Relaxed crystal structures

Ga2Te3 (Imm2), relaxed in r2SCAN+rVV10:
{"group": "Imm2", "cell": {"a": 4.155, "b": 12.533, "c": 6.015}, "sites": [["Ga", "4d", 0, 0.1613, 0], ["Te", "4d", 0, 0.3439, 0.2209], ["Te", "2a", 0, 0, 0.2601]]}

Ga4Te5S (Pmm2), relaxed in r2SCAN+rVV10:
{"group": "Pmm2", "cell": {"a": 4.132, "b": 12.3, "c": 5.894}, "sites": [["Ga", "2g", 0, 0.1465, 0], ["Ga", "2h", 0.5, 0.3353, 0.5004], ["Te", "2g", 0, 0.3352, 0.2156], ["Te", "2h", 0.5, 0.147, 0.7137], ["Te", "1d", 0.5, 0.5, 0.7629], ["S", "1a", 0, 0, 0.2237]]}
